Relaxed point defects in In4SnS8 (R3m)

Each is one defect in a periodic cell, named by the atoms that it adds and removes. Nearby atoms may have rearranged, and its site needn't be the most stable one. Unless it was free, the lattice is the bulk crystal's, which may come from another functional.

One interstitial Cu atom (CuIn16S32Sn4), relaxed in r2SCAN+rVV10 with the lattice free:
53
Lattice="7.5714 4.3712 -6.1696 7.5714 -4.3712 6.1696 0 -8.7427 -6.1697" pbc="T T T"
S 9.508 -5.552 -8.477
S 5.634 -5.521 -8.486
S 7.545 -2.151 -8.477
Sn 3.786 -6.588 -7.141
Sn 11.358 -6.597 -7.127
Sn 7.565 -0.027 -7.126
S 2.039 -7.597 -5.39
S 5.533 -7.597 -5.39
S 9.605 -7.62 -5.392
S 13.11 -7.62 -5.392
S 3.786 -4.571 -5.39
S 11.358 -4.562 -5.397
S 7.585 -4.395 -5.376
S 5.802 -1.033 -5.392
S 9.326 -1.044 -5.397
S 7.554 2.002 -5.392
In 9.339 -5.431 -3.865
In 13.376 -5.431 -3.865
In 7.565 -2.358 -3.866
In 9.583 1.138 -3.866
In 3.786 -8.941 -3.837
In 11.358 -8.903 -3.821
In 1.749 -5.412 -3.836
In 5.824 -5.412 -3.836
In 5.567 1.127 -3.821
S 3.786 -6.588 -2.576
S 11.358 -6.571 -2.567
S 7.587 -0.039 -2.567
S 5.636 -9.923 -2.308
S 9.51 -9.893 -2.316
S 7.599 -6.522 -2.307
S 1.823 -3.319 -2.307
S 5.75 -3.319 -2.307
S 9.473 -3.305 -2.317
S 13.242 -3.305 -2.317
S 3.786 0.021 -2.316
S 11.358 -0.04 -2.317
Cu 11.358 -2.217 -1.518
Sn 7.579 -4.398 -0.957
In 3.786 -6.588 -0.105
In 11.358 -6.604 -0.089
In 7.558 -0.023 -0.089
S 7.559 -8.766 0.793
S 5.818 -5.415 0.772
S 9.342 -5.404 0.778
S 7.59 -2.369 0.778
S 3.786 -2.232 0.793
S 11.358 -2.217 0.783
In 7.579 -6.729 2.304
In 5.56 -3.233 2.304
In 9.577 -3.244 2.349
S 7.557 -4.411 3.603
In 7.586 -4.394 6.081
